Relaxed structures from a DFT study of the etch step (*Si)2(*SiH)Si(OH) + HBr(g) → (*Si)2SiBr(OH) + *SiH2 (HBr breaking the Si-Si dimer bond) on Si(100)-(2×1), with one OH and one H on each dimer, and every OH on the same side of the row

They can include metastable forms and reference structures, such as a clean host or a free molecule. Learned potentials proposed many of the starting structures, and made any amorphous part.

A slab (BrH25O4Si56), relaxed in r2SCAN+rVV10 with the first 32 atoms held:
86
Lattice="10.8715 0 0 0 10.8715 0 0 0 27.5" pbc="T T F"
H 0.806 0.806 6.005
H 6.239 0.804 6
H 1.912 1.912 6.005
H 7.35 1.914 6
H 3.524 3.524 6.005
H 8.957 3.522 6
H 4.63 4.63 6.005
H 10.068 4.632 6
H 0.804 6.239 6
H 6.242 6.242 6.005
H 7.348 7.348 6.005
H 1.914 7.35 6
H 3.522 8.957 6
H 8.959 8.959 6.005
H 4.632 10.068 6
H 10.066 10.066 6.005
Si 0 0 6.928
Si 5.436 0 6.928
Si 2.718 2.718 6.928
Si 8.154 2.718 6.928
Si 0 5.436 6.928
Si 5.436 5.436 6.928
Si 2.718 8.154 6.928
Si 8.154 8.154 6.928
Si 4.077 1.359 8.287
Si 9.513 1.359 8.287
Si 1.359 4.077 8.287
Si 6.795 4.077 8.287
Si 4.077 6.795 8.287
Si 9.513 6.795 8.287
Si 1.359 9.513 8.287
Si 6.795 9.513 8.287
Si 8.131 0.018 9.646
Si 5.453 2.686 9.641
Si 10.85 2.746 9.645
Si 8.187 5.418 9.641
Si 2.691 5.457 9.644
Si 0.01 8.127 9.646
Si 5.416 8.178 9.643
Si 2.742 10.861 9.642
Si 1.364 1.372 10.925
Si 4.06 4.057 10.915
Si 6.818 6.81 10.915
Si 9.496 9.499 10.933
Si 6.791 1.353 11.08
Si 9.526 4.091 11.085
Si 1.342 6.783 11.08
Si 4.081 9.524 11.072
Si 5.482 5.392 12.175
Si 0.022 10.847 12.21
Si 2.698 2.734 12.283
Si 8.147 8.152 12.296
Si 2.702 8.164 12.439
Si 8.169 2.715 12.452
Si 0.001 5.441 12.525
Si 5.437 10.866 12.493
Si 4.175 6.714 13.579
Si 9.602 1.275 13.655
Si 3.999 1.421 13.731
Si 6.754 4.142 13.708
Si 1.291 9.575 13.724
Si 1.397 4.005 13.826
Si 9.451 6.874 13.786
Si 6.843 9.45 13.799
Si 3.317 4.935 14.827
Si 2.217 0.485 14.948
Si 4.974 3.201 14.922
Si 5.886 7.584 14.918
Si 0.465 2.151 14.989
Si 7.645 5.929 14.958
Si 10.365 8.695 14.965
Si 8.668 10.418 14.951
H 2.591 0.097 16.341
H 5.306 2.899 16.345
H 7.938 5.548 16.37
O 5.125 7.748 16.415
H 10.743 8.407 16.375
O 8.249 0.054 16.472
O 10.758 2.358 16.519
O 3.081 5.569 16.458
H 3.598 6.376 16.661
H 2.001 5.608 16.798
H 8.837 0.718 16.854
H 10.847 3.264 16.884
Br 0.255 5.492 17.093
H 5.626 8.153 17.129

A slab (BrH25O4Si56), relaxed in r2SCAN+rVV10 with the first 32 atoms held:
86
Lattice="10.8715 0 0 0 10.8715 0 0 0 27.5" pbc="T T F"
H 0.806 0.806 6.005
H 6.239 0.804 6
H 1.912 1.912 6.005
H 7.35 1.914 6
H 3.524 3.524 6.005
H 8.957 3.522 6
H 4.63 4.63 6.005
H 10.068 4.632 6
H 0.804 6.239 6
H 6.242 6.242 6.005
H 7.348 7.348 6.005
H 1.914 7.35 6
H 3.522 8.957 6
H 8.959 8.959 6.005
H 4.632 10.068 6
H 10.066 10.066 6.005
Si 0 0 6.928
Si 5.436 0 6.928
Si 2.718 2.718 6.928
Si 8.154 2.718 6.928
Si 0 5.436 6.928
Si 5.436 5.436 6.928
Si 2.718 8.154 6.928
Si 8.154 8.154 6.928
Si 4.077 1.359 8.287
Si 9.513 1.359 8.287
Si 1.359 4.077 8.287
Si 6.795 4.077 8.287
Si 4.077 6.795 8.287
Si 9.513 6.795 8.287
Si 1.359 9.513 8.287
Si 6.795 9.513 8.287
Si 8.129 0.021 9.644
Si 5.452 2.69 9.643
Si 10.851 2.742 9.644
Si 8.184 5.417 9.641
Si 2.694 5.457 9.643
Si 0.015 8.128 9.644
Si 5.413 8.179 9.642
Si 2.742 10.859 9.644
Si 1.364 1.369 10.928
Si 4.063 4.063 10.921
Si 6.807 6.805 10.913
Si 9.502 9.505 10.925
Si 6.789 1.354 11.081
Si 9.52 4.082 11.081
Si 1.351 6.788 11.078
Si 4.082 9.524 11.077
Si 5.471 5.403 12.195
Si 0.022 10.846 12.219
Si 2.707 2.725 12.281
Si 8.145 8.157 12.27
Si 2.712 8.161 12.45
Si 8.161 2.713 12.459
Si 0.006 5.431 12.499
Si 5.437 10.87 12.498
Si 4.17 6.716 13.621
Si 9.593 1.268 13.668
Si 4.004 1.427 13.749
Si 6.739 4.136 13.715
Si 9.447 6.867 13.738
Si 1.299 9.576 13.729
Si 1.408 4.004 13.801
Si 6.854 9.446 13.782
Si 4.951 3.222 14.942
Si 3.275 4.961 14.886
Si 7.654 5.928 14.937
Si 5.905 7.599 14.929
Si 10.374 8.662 14.946
Si 2.215 0.494 14.959
Si 0.458 2.162 14.973
Si 8.674 10.392 14.956
H 7.998 5.559 16.344
H 10.747 8.298 16.345
H 2.576 0.103 16.354
H 5.318 2.899 16.351
O 5.22 7.821 16.442
O 8.246 0.003 16.484
O 10.674 2.407 16.475
O 2.946 5.558 16.452
H 3.55 6.258 16.747
H 8.806 0.692 16.861
H 5.738 8.293 17.1
H 0.427 2.709 17.158
H 2.679 4.518 17.452
Br 2.404 3.3 18.332

A slab (BrH25O4Si56), relaxed in r2SCAN+rVV10 with the first 32 atoms held:
86
Lattice="10.8715 0 0 0 10.8715 0 0 0 27.5" pbc="T T F"
H 0.806 0.806 6.005
H 6.239 0.804 6
H 1.912 1.912 6.005
H 7.35 1.914 6
H 3.524 3.524 6.005
H 8.957 3.522 6
H 4.63 4.63 6.005
H 10.068 4.632 6
H 0.804 6.239 6
H 6.242 6.242 6.005
H 7.348 7.348 6.005
H 1.914 7.35 6
H 3.522 8.957 6
H 8.959 8.959 6.005
H 4.632 10.068 6
H 10.066 10.066 6.005
Si 0 0 6.928
Si 5.436 0 6.928
Si 2.718 2.718 6.928
Si 8.154 2.718 6.928
Si 0 5.436 6.928
Si 5.436 5.436 6.928
Si 2.718 8.154 6.928
Si 8.154 8.154 6.928
Si 4.077 1.359 8.287
Si 9.513 1.359 8.287
Si 1.359 4.077 8.287
Si 6.795 4.077 8.287
Si 4.077 6.795 8.287
Si 9.513 6.795 8.287
Si 1.359 9.513 8.287
Si 6.795 9.513 8.287
Si 8.129 0.024 9.644
Si -0.001 2.734 9.642
Si 5.455 2.696 9.647
Si 8.164 5.422 9.643
Si 2.692 5.461 9.647
Si 0.02 8.13 9.643
Si 5.421 8.154 9.641
Si 2.734 10.868 9.638
Si 4.069 4.077 10.928
Si 9.509 9.511 10.918
Si 1.389 1.384 10.959
Si 9.527 4.085 11.036
Si 6.773 6.769 10.964
Si 4.073 9.508 11.027
Si 6.79 1.359 11.082
Si 1.356 6.795 11.086
Si 8.15 8.148 12.245
Si 0.019 10.865 12.225
Si 2.76 2.747 12.316
Si 5.408 5.385 12.302
Si 8.185 2.742 12.428
Si 2.72 8.189 12.444
Si 5.41 10.835 12.439
Si 10.857 5.426 12.469
Si 9.592 1.297 13.671
Si 4.022 1.371 13.743
Si 6.773 4.117 13.741
Si 4.155 6.791 13.705
Si 9.439 6.865 13.725
Si 6.862 9.456 13.719
Si 1.288 9.587 13.727
Si 1.393 4.004 13.766
Si 7.656 5.939 14.95
Si 10.348 8.678 14.913
Si 8.674 10.394 14.909
Si 2.202 0.494 14.965
H 6.756 1.38 15.044
Si 0.469 2.197 14.973
Si 5.706 2.434 14.988
Si 2.626 5.588 15.003
Si 5.958 7.673 14.962
O 1.583 6.74 15.566
H 1.002 6.486 16.291
H 2.564 0.112 16.362
H 5.385 2.746 16.398
H 8.027 5.587 16.355
H 10.614 8.397 16.355
O 8.402 0.037 16.474
O 10.846 2.653 16.489
O 5.587 8.19 16.498
H 10.18 2.084 16.889
Br 3.581 4.813 16.901
H 5.086 7.568 17.036
H 7.799 10.375 17.001

A slab (BrH25O4Si56), relaxed in r2SCAN+rVV10 with the first 32 atoms held:
86
Lattice="10.8715 0 0 0 10.8715 0 0 0 27.5" pbc="T T F"
H 0.806 0.806 6.005
H 6.239 0.804 6
H 1.912 1.912 6.005
H 7.35 1.914 6
H 3.524 3.524 6.005
H 8.957 3.522 6
H 4.63 4.63 6.005
H 10.068 4.632 6
H 0.804 6.239 6
H 6.242 6.242 6.005
H 7.348 7.348 6.005
H 1.914 7.35 6
H 3.522 8.957 6
H 8.959 8.959 6.005
H 4.632 10.068 6
H 10.066 10.066 6.005
Si 0 0 6.928
Si 5.436 0 6.928
Si 2.718 2.718 6.928
Si 8.154 2.718 6.928
Si 0 5.436 6.928
Si 5.436 5.436 6.928
Si 2.718 8.154 6.928
Si 8.154 8.154 6.928
Si 4.077 1.359 8.287
Si 9.513 1.359 8.287
Si 1.359 4.077 8.287
Si 6.795 4.077 8.287
Si 4.077 6.795 8.287
Si 9.513 6.795 8.287
Si 1.359 9.513 8.287
Si 6.795 9.513 8.287
Si 8.131 0.024 9.643
Si 0 2.732 9.641
Si 5.458 2.699 9.647
Si 8.157 5.42 9.638
Si 2.693 5.462 9.647
Si 0.026 8.133 9.644
Si 5.418 8.157 9.642
Si 2.73 10.861 9.646
Si 4.076 4.085 10.928
Si 9.518 9.519 10.917
Si 1.383 1.381 10.966
Si 9.518 4.079 11.025
Si 6.768 6.766 10.956
Si 4.067 9.497 11.042
Si 6.795 1.362 11.079
Si 1.362 6.798 11.086
Si 8.159 8.139 12.218
Si 0.008 0.002 12.251
Si 2.767 2.748 12.304
Si 5.407 5.395 12.314
Si 8.193 2.737 12.435
Si 10.84 5.431 12.439
Si 5.411 10.843 12.428
Si 2.728 8.165 12.48
Si 9.566 1.289 13.724
Si 4.038 1.386 13.741
Si 1.363 4.002 13.712
Si 6.787 4.129 13.731
Si 9.441 6.869 13.713
Si 6.853 9.431 13.667
Si 1.292 9.587 13.733
Si 4.158 6.755 13.777
Si 10.345 8.681 14.908
Si 8.623 10.346 14.907
Si 2.219 0.5 14.953
Si 0.482 2.192 14.961
Si 5.688 2.492 15
Si 2.558 5.545 15.014
Si 7.668 5.947 14.951
Si 5.969 7.683 14.98
H 6.733 1.448 15.192
O 1.569 6.762 15.534
H 8.058 5.582 16.347
H 1.025 6.589 16.309
H 2.57 0.136 16.359
H 5.289 2.922 16.358
H 10.595 8.394 16.354
O 10.847 2.567 16.501
O 5.553 8.177 16.504
O 8.102 10.606 16.473
H 6.122 8.857 16.881
H 8.639 0.325 17.01
Br 3.13 4.537 16.967
H 0.643 2.989 17.054

A slab (BrH25O4Si56), relaxed in r2SCAN+rVV10 with the first 32 atoms held:
86
Lattice="10.8715 0 0 0 10.8715 0 0 0 27.5" pbc="T T F"
H 0.806 0.806 6.005
H 6.239 0.804 6
H 1.912 1.912 6.005
H 7.35 1.914 6
H 3.524 3.524 6.005
H 8.957 3.522 6
H 4.63 4.63 6.005
H 10.068 4.632 6
H 0.804 6.239 6
H 6.242 6.242 6.005
H 7.348 7.348 6.005
H 1.914 7.35 6
H 3.522 8.957 6
H 8.959 8.959 6.005
H 4.632 10.068 6
H 10.066 10.066 6.005
Si 0 0 6.928
Si 5.436 0 6.928
Si 2.718 2.718 6.928
Si 8.154 2.718 6.928
Si 0 5.436 6.928
Si 5.436 5.436 6.928
Si 2.718 8.154 6.928
Si 8.154 8.154 6.928
Si 4.077 1.359 8.287
Si 9.513 1.359 8.287
Si 1.359 4.077 8.287
Si 6.795 4.077 8.287
Si 4.077 6.795 8.287
Si 9.513 6.795 8.287
Si 1.359 9.513 8.287
Si 6.795 9.513 8.287
Si 8.131 0.024 9.643
Si 0.001 2.731 9.642
Si 5.459 2.699 9.646
Si 8.158 5.419 9.638
Si 2.693 5.462 9.647
Si 0.025 8.135 9.643
Si 5.417 8.156 9.643
Si 2.73 10.861 9.645
Si 4.078 4.084 10.927
Si 9.518 9.52 10.919
Si 1.385 1.38 10.967
Si 9.517 4.079 11.026
Si 6.77 6.766 10.957
Si 4.064 9.497 11.041
Si 6.794 1.361 11.079
Si 1.361 6.801 11.085
Si 8.159 8.14 12.218
Si 0.008 0.003 12.253
Si 2.77 2.748 12.302
Si 5.407 5.395 12.314
Si 8.193 2.735 12.437
Si 10.84 5.433 12.437
Si 5.41 10.84 12.427
Si 2.723 8.17 12.481
Si 9.571 1.291 13.728
Si 4.033 1.379 13.743
Si 1.367 4.006 13.705
Si 6.788 4.13 13.733
Si 9.441 6.869 13.713
Si 6.859 9.437 13.667
Si 1.286 9.588 13.742
Si 4.158 6.761 13.77
Si 10.34 8.675 14.92
Si 8.632 10.351 14.918
Si 2.212 0.504 14.962
Si 0.482 2.207 14.964
Si 5.693 2.48 14.993
Si 2.565 5.546 15.007
Si 7.667 5.95 14.951
Si 5.968 7.687 14.974
H 6.746 1.43 15.141
O 1.576 6.754 15.546
H 8.055 5.586 16.348
H 1.038 6.575 16.324
H 2.569 0.141 16.366
H 5.341 2.863 16.379
H 10.593 8.382 16.362
O 10.849 2.618 16.492
O 5.542 8.172 16.498
O 8.214 10.596 16.515
H 8.09 0.635 16.795
Br 3.176 4.521 16.937
H 6.137 8.809 16.907
H 0.654 3.019 17.049

A slab (BrH25O4Si56), relaxed in r2SCAN+rVV10 with the first 32 atoms held:
86
Lattice="10.8715 0 0 0 10.8715 0 0 0 27.5" pbc="T T F"
H 0.806 0.806 6.006
H 6.239 0.804 6
H 1.912 1.912 6.006
H 7.35 1.914 6
H 3.524 3.524 6.006
H 8.957 3.522 6
H 4.63 4.63 6.006
H 10.068 4.632 6
H 0.804 6.239 6
H 6.242 6.242 6.006
H 7.348 7.348 6.006
H 1.914 7.35 6
H 3.522 8.957 6
H 8.959 8.959 6.006
H 4.632 10.068 6
H 10.066 10.066 6.006
Si 0 0 6.928
Si 5.436 0 6.928
Si 2.718 2.718 6.928
Si 8.154 2.718 6.928
Si 0 5.436 6.928
Si 5.436 5.436 6.928
Si 2.718 8.154 6.928
Si 8.154 8.154 6.928
Si 4.077 1.359 8.287
Si 9.513 1.359 8.287
Si 1.359 4.077 8.287
Si 6.795 4.077 8.287
Si 4.077 6.795 8.287
Si 9.513 6.795 8.287
Si 1.359 9.513 8.287
Si 6.795 9.513 8.287
Si 8.129 0.026 9.645
Si 0.001 2.732 9.642
Si 5.458 2.698 9.648
Si 8.158 5.421 9.638
Si 2.692 5.462 9.648
Si 0.023 8.134 9.643
Si 5.421 8.154 9.642
Si 2.732 10.862 9.643
Si 4.076 4.084 10.928
Si 9.514 9.515 10.919
Si 1.386 1.381 10.964
Si 9.517 4.081 11.026
Si 6.77 6.765 10.961
Si 4.07 9.499 11.035
Si 6.794 1.365 11.084
Si 1.357 6.798 11.085
Si 0.008 0.002 12.243
Si 8.16 8.136 12.229
Si 2.768 2.748 12.306
Si 5.407 5.392 12.316
Si 8.191 2.746 12.438
Si 10.835 5.434 12.444
Si 5.411 10.839 12.429
Si 2.727 8.171 12.466
Si 9.571 1.291 13.713
Si 4.036 1.381 13.743
Si 1.361 4.002 13.709
Si 6.782 4.132 13.747
Si 9.438 6.865 13.729
Si 6.857 9.435 13.677
Si 1.289 9.585 13.725
Si 4.147 6.762 13.758
Si 10.348 8.676 14.915
Si 8.636 10.355 14.91
Si 2.214 0.498 14.95
H 6.793 1.378 14.974
Si 0.479 2.193 14.96
Si 5.738 2.429 14.98
Si 2.576 5.525 15.002
Si 7.657 5.953 14.967
Si 5.952 7.684 14.972
O 1.434 6.558 15.599
H 1.714 7.164 16.293
H 2.563 0.128 16.356
H 5.469 2.703 16.409
H 8.039 5.593 16.365
H 10.631 8.408 16.357
O 10.825 2.554 16.497
O 5.484 8.169 16.487
O 8.134 10.637 16.477
Br 3.404 4.537 16.858
H 6.055 8.824 16.904
H 8.661 0.39 16.984
H 0.577 3.037 17.049
